Relaxed structures: amorphous Zr53Hf33Al14 oxide

A learned potential made each cell by melting and quenching, and DFT then relaxed it at 0 K.

A cell of the glass, with its volume free (Al4Hf11O64Zr18), relaxed in r2SCAN+rVV10:
97
Lattice="10.5554 0 0 0 10.5554 0 0 0 10.5554" pbc="T T T"
Hf 9.909 9.361 0.141
Zr 2.589 6.253 0.179
O 6.415 4.811 0.272
Zr 10.162 4.793 0.532
O 7.101 0.476 0.675
Zr 3.673 2.701 0.806
O 1.252 9.037 0.848
O 2.509 0.839 0.886
O 4.864 9.864 1.047
O 9.802 0.689 1.2
O 8.589 3.267 1.172
O 3.077 4.533 1.369
O 3.446 7.738 1.356
O 5.65 2.628 1.47
O 8.467 5.816 1.519
O 0.979 6.102 1.669
O 6.463 7.87 1.658
O 9.611 8.287 1.957
O 0.522 3.515 2.075
Zr 6.96 4.235 2.16
Al 4.864 8.405 2.362
Hf 5.988 0.834 2.504
Al 2.232 0.551 2.623
Zr 1.032 8.057 2.661
Zr 9.727 2.093 2.792
O 3.457 1.79 2.897
Zr 7.958 7.397 3.05
O 7.81 1.154 3.204
Zr 1.814 4.677 3.298
O 6.399 5.79 3.269
O 2.486 9.477 3.309
O 0.661 0.707 3.371
O 8.394 3.71 3.529
O 5.119 9.87 3.497
O 5.681 2.332 3.998
O 4.47 7.515 3.972
O 3.773 4.508 4.057
O 1.665 6.636 4.071
O 10.461 8.503 4.421
O 7.469 8.715 4.422
O 0.166 4.733 4.561
O 1.81 2.942 4.764
O 9.607 1.85 4.873
Zr 3.787 2.521 4.865
Zr 7.468 2.6 4.925
Hf 5.1 5.796 4.871
O 8.583 6.361 4.852
Zr 3.74 9.197 5.047
Zr 0.029 10.45 5.207
Hf 10.531 6.597 5.342
O 6.504 4.378 5.514
O 3.877 0.589 5.607
Zr 0.104 3.364 6.093
O 1.666 9.84 6.099
O 6.874 1.165 6.279
O 6.157 6.862 6.387
Hf 7.378 8.666 6.383
O 5.451 9.347 6.392
O 8.99 9.99 6.388
O 8.541 3.205 6.694
O 4.012 5.307 6.715
Hf 7.843 5.37 6.716
O 3.344 8.016 6.733
O 4.417 2.566 6.912
O 9.955 5.206 6.981
O 0.006 1.401 7.074
O 0.806 7.148 7.061
Zr 5.199 0.598 7.29
O 8.539 7.266 7.419
Hf 8.503 1.12 7.508
O 1.567 3.275 7.512
Hf 1.694 8.752 7.834
Zr 4.566 6.897 7.912
Zr 3.434 3.831 8.15
O 7.063 10.225 8.249
O 6.654 5.179 8.376
Al 10.192 6.595 8.39
Hf 0.923 1.786 8.906
O 7.412 2.379 8.971
O 1.809 10.477 8.988
O 0.055 8.281 9.104
O 4.574 10.323 9.086
O 9.56 0.469 9.232
O 3.845 5.513 9.302
O 2.937 7.922 9.27
Al 6.354 3.76 9.384
O 5.821 7.676 9.372
O 4.8 2.992 9.514
O 9.051 5.775 9.565
O 0.943 5.696 9.652
O 2.409 2.831 9.758
O 10.19 2.998 9.845
Hf 6.329 9.568 10.066
Zr 7.356 6.559 10.261
O 8.127 8.529 10.252
Hf 8.549 1.725 10.527
Zr 3.102 9.63 10.548

A cell of the glass, with its volume free (Al6Hf11O67Zr18), relaxed in r2SCAN+rVV10:
102
Lattice="10.7947 0 0 0 10.7947 0 0 0 10.7947" pbc="T T T"
O 10.209 10.036 0.014
Hf 5.215 4.863 0.069
Zr 1.123 8.642 0.243
O 3.222 4.242 0.319
O 9.777 2.171 0.446
Zr 7.833 2.425 0.404
Zr 8.24 7.048 0.426
O 7.586 9.085 0.503
O 1.862 10.52 0.681
O 4.141 1.365 0.852
O 1.318 2.211 1.016
O 6.748 4.159 1.181
O 9.934 5.234 1.375
O 4.373 6.027 1.545
O 2.751 8.25 1.646
O 5.391 8.611 1.685
Hf 3.078 2.727 1.803
O 7.662 0.733 1.941
Zr 2.336 5.882 1.874
Hf 3.561 10.158 1.887
Hf 10.605 3.319 2.021
O 8.256 7.367 2.412
O 8.46 3.083 2.475
Hf 7.019 9.653 2.478
O 1.713 4.131 2.558
O 0.661 6.998 2.576
O 5.345 0.009 3.011
O 4.732 3.201 3.001
Hf 4.673 7.32 3.069
Zr 6.669 4.075 3.234
O 2.967 1.206 3.319
O 10.518 1.611 3.266
O 1.331 9.904 3.318
Zr 9.719 6.31 3.461
O 2.907 6.546 3.745
Zr 8.529 1.446 3.757
O 10.27 4.315 3.794
O 5.582 5.71 3.898
O 3.69 8.969 4.038
Zr 1.568 8.115 4.098
O 8.184 10.228 4.143
O 6.245 8.289 4.224
O 6.708 2.338 4.334
Zr 1.15 0.734 4.446
Zr 4.825 1.542 4.356
O 7.988 5.344 4.401
O 10.144 8.069 4.535
Al 4.961 9.071 5.274
O 1.315 2.612 5.514
O 0.511 5.871 5.515
Hf 6.641 6.459 5.481
O 9.079 2.359 5.583
Zr 10.492 3.97 5.765
Hf 9.059 9.292 5.751
O 10.577 10.642 5.8
O 5.355 10.681 5.794
O 2.336 0.155 6.122
O 4.186 2.592 6.055
O 1.693 8.278 6.219
O 5.001 7.625 6.296
O 8.126 7.515 6.368
O 5.794 5.225 6.847
Al 1.412 6.643 6.792
Zr 2.421 1.944 7.117
O 7.938 10.613 7.111
O 9.225 4.978 7.203
Al 6.123 0.305 7.324
O 2.876 5.887 7.342
O 6.719 2.048 7.355
Hf 8.782 1.785 7.524
Zr 1.052 9.853 7.511
Al 4.547 6.464 7.614
O 10.018 8.788 7.611
O 10.619 2.933 7.651
Zr 5.158 3.348 7.816
Hf 9.281 6.886 7.997
O 4.509 1.167 8.15
O 0.517 6.324 8.281
O 3.01 3.334 8.426
O 1.6 0.793 8.62
O 9.84 0.537 8.739
Al 9.779 4.119 8.771
O 6.103 9.995 8.789
O 4.388 7.625 8.931
O 4.594 5.149 8.98
O 8.457 3.014 9.184
Zr 2.318 5.047 9.213
O 7.962 7.963 9.156
O 1.577 8.886 9.157
Zr 8.492 9.955 9.498
O 9.088 5.61 9.686
O 5.663 2.957 9.912
O 0.471 4.266 9.858
Hf 5.177 0.858 9.988
Zr 5.581 8.465 10.131
O 7.269 0.779 10.168
Zr 0.508 0.917 10.421
Al 10.681 5.81 10.621
O 6.35 6.539 10.684
O 4.356 9.95 10.742
O 1.626 6.401 10.782
O 10.177 7.536 10.772

A cell of the glass, with its volume free (Al4Hf12O66Zr18), relaxed in r2SCAN+rVV10:
100
Lattice="10.8227 0 0 0 10.8227 0 0 0 10.8227" pbc="T T T"
O 9.112 6.171 0.098
O 10.291 3.265 0.225
O 5.185 3.408 0.24
O 1.476 6.728 0.325
O 2.195 3.68 0.44
O 8.062 0.006 0.519
O 5.041 0.492 0.657
Al 10.616 6.932 0.75
O 6.136 9.064 0.717
O 2.432 1.14 0.784
Hf 7.56 7.558 1.099
O 3.763 6.205 1.246
Zr 9.05 4.449 1.431
Zr 5.516 5.117 1.408
Hf 4.318 8.21 1.507
O 9.635 8.165 1.542
Hf 2.052 5.222 1.569
Zr 4.206 2.004 1.779
O 8.323 2.461 1.856
O 10.466 10.375 1.901
O 7.429 5.574 1.953
O 10.782 5.65 2.041
Zr 1.622 10.581 2.104
Hf 6.598 10.6 2.183
O 2.606 8.904 2.258
O 4.255 3.962 2.639
O 5.574 7.041 2.652
O 7.554 8.752 2.788
O 5.654 1.423 3.04
O 8.295 0.242 3.248
O 3.038 0.732 3.239
O 5.03 9.565 3.175
O 9.346 4.062 3.445
Hf 9.398 9.298 3.392
O 1.828 4.786 3.547
O 0.1 1.542 3.627
Zr 9.029 2.066 3.809
O 9.949 7.47 4.271
Al 3.953 10.508 4.319
Hf 10.687 5.367 4.353
Hf 3.593 4.455 4.544
Zr 5.31 7.824 4.594
O 0.498 9.931 4.586
O 3.867 6.407 4.815
Al 0.55 0.834 5.188
O 3.656 2.619 5.213
O 5.779 4.228 5.236
O 3.521 9.065 5.277
O 7.522 1.567 5.383
O 1.137 6.614 5.422
O 6.948 6.936 5.436
O 8.895 9.632 5.484
O 0.364 3.829 5.593
O 6.169 9.347 5.731
O 4.641 0.435 5.781
Zr 5.613 2.218 5.769
O 9.034 5.132 5.853
Zr 0.124 8.315 5.892
O 9.91 1.396 6.103
Al 8.48 0.37 6.305
O 1.848 1.037 6.285
Hf 7.114 5.166 6.482
O 2.87 4.608 6.574
Zr 2.782 6.597 6.7
Zr 7.579 8.442 6.811
O 4.627 7.518 6.942
Zr 9.974 3.686 7.123
Zr 4.508 9.681 7.123
Zr 2.677 2.554 7.164
O 9.563 8.016 7.337
O 7.779 3.502 7.536
O 1.355 7.876 7.536
O 4.925 2.526 7.616
O 7.905 10.421 7.786
O 7.464 6.638 8.004
O 5.64 5.024 8.195
O 0.84 3.008 8.251
O 10.21 5.23 8.367
O 6.097 8.714 8.419
O 2.869 9.644 8.377
O 5.067 0.066 8.806
O 3.195 6.53 8.822
Hf 9.256 6.787 8.935
Zr 5.224 6.861 8.903
O 2.768 1.625 9.066
Zr 6.246 3.295 9.17
O 7.181 1.486 9.462
Hf 1.954 8.06 9.504
Hf 6.843 10.259 9.615
O 10.688 7.987 9.884
Zr 3.445 10.79 10.011
O 10.309 0.87 10.055
O 8.258 8.612 10.087
Zr 1.114 2.385 10.158
O 3.81 8.582 10.426
O 7.795 3.804 10.463
O 1.405 9.805 10.748
Hf 8.663 1.935 10.77
O 6.059 6.532 10.759
Zr 10.028 9.777 10.808

A cell of the glass, with its volume free (Al4Hf11O64Zr18), relaxed in r2SCAN+rVV10:
97
Lattice="10.6368 0 0 0 10.6368 0 0 0 10.6368" pbc="T T T"
Hf 1.493 3.926 0.018
Zr 4.748 2.216 0.117
O 2.799 8.499 0.124
O 3.002 5.507 0.261
O 1.509 0.223 0.605
O 8.916 4.1 0.8
O 8.248 6.898 0.834
O 5.318 9.32 0.946
O 0.421 5.422 1.214
Zr 1.632 7.191 1.175
O 8.839 1.598 1.281
Al 4.669 4.982 1.254
Hf 3.294 10.095 1.378
Zr 0.195 1.393 1.718
O 7.806 9.345 1.661
O 4.042 3.403 1.812
O 4.573 0.992 1.874
O 6.39 4.564 1.921
O 1.439 3.056 1.995
O 0.268 8.382 2.202
Zr 7.991 3.222 2.357
O 4.61 6.25 2.548
Zr 8.984 7.811 2.479
Zr 6.365 10.501 2.516
O 2.66 8.618 2.617
O 2.215 0.547 3.028
O 2.136 6.11 2.983
O 10.104 0.173 3.178
O 6.697 1.86 3.225
Hf 0.712 4.693 3.236
Zr 3.358 2.22 3.325
O 9.864 3.221 3.411
O 7.228 7.289 3.452
O 9.757 6.105 3.569
Zr 6.236 5.573 3.672
O 5.119 9.327 3.725
Zr 1.021 9.555 3.862
Hf 3.496 7.34 3.952
O 7.623 4.148 4.159
O 7.411 10.23 4.246
O 9.322 8.641 4.467
O 2.22 3.223 4.615
O 4.53 1.302 4.764
Al 9.098 10.552 4.765
O 1.159 7.787 4.87
O 5.085 4.178 4.987
O 5.302 6.87 5.063
Hf 6.884 8.441 5.137
O 3.027 9.287 5.23
Al 4.528 10.219 5.201
Hf 6.379 2.491 5.306
O 0.554 4.923 5.268
O 8.698 1.647 5.409
Hf 9.244 3.692 5.449
Hf 9.989 6.903 5.497
O 0.248 10.558 5.524
O 3.03 6.446 5.748
Al 4.466 5.438 6.152
O 7.911 7.169 6.222
O 5.687 9.544 6.355
Zr 1.74 3.605 6.529
O 7.431 3.774 6.53
O 9.376 5.35 6.647
O 8.614 9.972 6.699
Zr 2.173 8.13 6.766
O 10.442 2.979 6.876
O 6.083 1.478 6.963
Hf 10.225 0.984 7.096
O 0.229 7.759 7.233
O 1.732 1.714 7.412
O 3.361 4.486 7.386
O 5.607 5.707 7.499
Hf 7.643 5.542 7.593
Zr 7.104 0.04 7.838
O 2.76 9.733 8.017
O 8.628 1.418 8.327
O 3.25 7.231 8.269
O 0.24 10.415 8.621
O 8.479 6.982 8.906
Zr 9.887 8.598 8.867
O 6.004 9.4 8.963
O 8.305 4.374 9.113
Zr 4.241 5.577 9.058
Zr 1.994 0.778 9.201
O 0.491 4.845 9.275
Zr 4.131 8.827 9.283
O 8.34 9.59 9.619
O 2.878 2.668 9.838
Zr 8.617 2.516 9.994
O 5.332 7.07 9.97
O 3.863 0.303 10.054
O 0.18 2.26 10.299
O 5.137 4.219 10.263
Hf 9.499 5.677 10.259
O 0.148 7.515 10.27
O 6.662 1.866 10.379
Zr 6.967 8.391 10.589

A cell of the glass, with its volume free (Al6Hf11O67Zr18), relaxed in r2SCAN+rVV10:
102
Lattice="10.5689 0 0 0 10.5689 0 0 0 10.5689" pbc="T T T"
Zr 10.187 5.509 0.043
O 8.074 1.635 0.121
O 0.884 7.161 0.12
Zr 4.684 9.405 0.149
Hf 7.502 7.636 0.514
O 4.042 2.709 0.753
O 8.94 9.16 0.93
Zr 6.19 1.883 1.099
O 6.304 6.162 1.218
O 1.176 1.627 1.34
O 1.213 4.893 1.321
O 9.272 3.74 1.42
O 3.893 8.036 1.432
Al 3.02 1.342 1.574
O 9.021 6.372 1.606
Hf 2.304 6.626 1.601
O 6.462 8.834 1.829
O 3.896 5.286 1.933
Zr 0.596 10.179 1.912
O 4.754 0.64 1.964
O 6.178 3.625 2.045
Zr 0.567 3.247 2.362
O 2.546 10.327 2.429
Hf 7.647 5.001 2.489
O 0.964 8.1 2.585
O 9.629 0.555 2.686
O 7.039 1.009 2.751
Zr 5.243 7.26 2.889
Zr 8.156 9.916 2.986
O 2.732 2.543 3.129
Hf 4.377 3.833 3.273
O 0.168 5.181 3.638
O 7.645 6.945 3.619
O 3.156 6.952 3.639
O 5.817 5.39 3.717
Hf 9.978 7.075 3.761
Zr 5.37 0.435 3.934
O 4.727 9.003 3.853
Zr 2.639 8.991 4.008
O 0.304 2.663 4.295
O 8.19 4.321 4.281
O 1.058 10.328 4.424
O 9.331 8.903 4.453
O 5.165 2.402 4.588
O 6.976 10.071 4.784
O 3.658 4.551 4.975
O 3.609 0.341 5.149
O 1.02 7.601 5.1
Zr 1.816 1.614 5.271
Zr 10.039 4.269 5.394
Zr 6.999 5.81 5.414
Hf 2.802 6.293 5.626
O 9.352 6.337 5.597
O 5.028 6.799 5.853
Al 4.578 3.218 6.118
O 2.96 8.602 6.098
Hf 0.272 9.344 6.064
O 1.259 4.994 6.223
O 9.189 0.174 6.33
O 5.919 4.39 6.368
O 2.871 2.763 6.563
Zr 7.632 9.332 6.598
Al 3.992 9.938 6.631
O 1.226 0.435 6.829
O 0.038 2.816 6.897
O 8.39 4.649 6.943
O 5.602 9.313 7.038
O 7.227 7.192 7.08
O 9.419 8.368 7.274
Al 9.663 1.435 7.457
O 5.369 2.367 7.557
O 3.181 6.317 7.623
Hf 9.125 6.391 7.705
Zr 5.139 7.308 7.861
O 3.609 0.351 7.98
Zr 1.552 3.838 8.098
Zr 6.802 3.887 8.142
O 8.132 2.13 8.176
O 0.981 8.823 8.198
O 0.42 5.843 8.527
O 7.905 9.923 8.636
Hf 1.779 0.133 8.934
O 10.236 0.588 8.895
O 5.74 5.617 8.889
O 2.004 2.077 8.997
O 3.483 3.994 9.005
Hf 2.05 7.255 8.992
Hf 4.113 1.995 9.148
O 3.636 8.54 9.114
Al 7.381 0.891 9.225
Zr 9.749 9.219 9.465
O 8.365 4.632 9.63
O 8.905 7.233 9.59
O 0.1 3.595 9.725
O 6.089 8.215 9.77
O 5.774 0.611 9.937
O 5.959 3.199 9.908
Al 9.059 3.051 10.254
O 3.177 6.205 10.324
O 3.242 0.38 10.483
Zr 4.636 4.788 10.546
O 0.858 9.752 10.55

A cell of the glass, with its volume free (Al4Hf11O64Zr18), relaxed in r2SCAN+rVV10:
97
Lattice="10.5511 0 0 0 10.5511 0 0 0 10.5511" pbc="T T T"
O 0.935 6.71 0.141
O 4.998 4.496 0.249
O 2.336 4.312 0.364
Zr 6.813 7.861 0.5
O 1.495 1.349 0.787
O 4.36 1.041 0.878
O 10.243 3.824 0.862
O 0.482 9.145 1.059
O 9.142 0.715 1.267
O 8.801 7.224 1.321
O 3.282 9.171 1.343
Al 5.961 0.533 1.444
O 7.456 4.293 1.577
Zr 3.749 5.508 1.572
Hf 8.728 2.716 1.849
O 6.176 9.351 1.803
Zr 1.398 3.139 1.853
O 5.62 6.748 1.922
Hf 2.845 0.426 2.155
O 6.955 1.489 2.556
Zr 9.923 9.879 2.631
O 2.973 7.08 2.769
Zr 4.611 8.377 2.787
O 3.004 2.287 2.871
O 4.786 4.283 2.871
O 2.217 4.654 2.968
Al 9.123 6.999 3.093
O 10.458 2.754 3.183
O 1.141 0.061 3.329
Zr 6.629 4.736 3.482
O 4.285 10.337 3.457
O 10.153 5.549 3.6
O 8.457 8.705 3.564
O 0.172 7.911 3.77
O 8.122 3.317 3.956
Zr 1.619 6.281 4.029
O 7.592 6.414 3.962
O 9.311 0.617 4.266
Zr 3.726 3.488 4.49
Hf 7.429 1.302 4.601
O 5.252 8.219 4.665
Hf 9.982 3.964 4.886
O 5.242 1.774 4.999
O 3.407 5.625 5.035
Hf 0.735 0.729 5.231
O 2.12 2.266 5.226
O 5.755 4.193 5.247
Hf 7.218 8.103 5.182
O 6.827 10.096 5.373
Hf 4.681 10.285 5.542
Al 10.445 8.074 5.555
O 2.65 10.197 5.553
O 1.158 4.704 5.753
O 1.499 7.374 5.971
O 8.969 7.387 6.124
O 10.308 2.362 6.236
O 0.195 9.611 6.217
O 7.585 2.008 6.525
O 9.031 4.58 6.526
O 3.632 3.546 6.8
Zr 5.7 2.864 6.889
Zr 2.693 5.879 6.88
O 6.609 7.257 7.015
O 4.293 8.882 7.034
Hf 1.72 2.86 7.162
Zr 2.139 9.279 7.295
O 1.455 0.827 7.413
O 4.983 0.861 7.351
Zr 8.211 6.024 7.698
O 7.02 4.133 7.931
Zr 8.931 2.771 7.976
O 4.415 5.558 8.052
O 1.836 4.744 8.345
O 2.738 7.52 8.304
Hf 5.034 7.485 8.326
O 9.831 6.724 8.745
O 0.32 2.878 8.795
O 9.406 0.837 8.883
O 2.841 2.173 9.019
O 0.676 9.206 9.046
O 5.346 2.774 9.059
O 8.93 4.553 9.204
Hf 4.607 0.778 9.347
Zr 3.678 4.045 9.321
O 2.911 10.1 9.268
Zr 0.937 0.823 9.408
O 6.872 6.355 9.558
Zr 0.294 4.96 9.802
O 5.472 8.739 9.755
Zr 6.859 4.16 10.063
Al 8.247 0.531 10.201
Hf 9.928 8.094 10.238
O 8.259 9.209 10.222
O 6.475 0.56 10.271
O 8.041 2.48 10.303
Zr 2.383 8.229 10.369
O 3.709 6.753 10.508
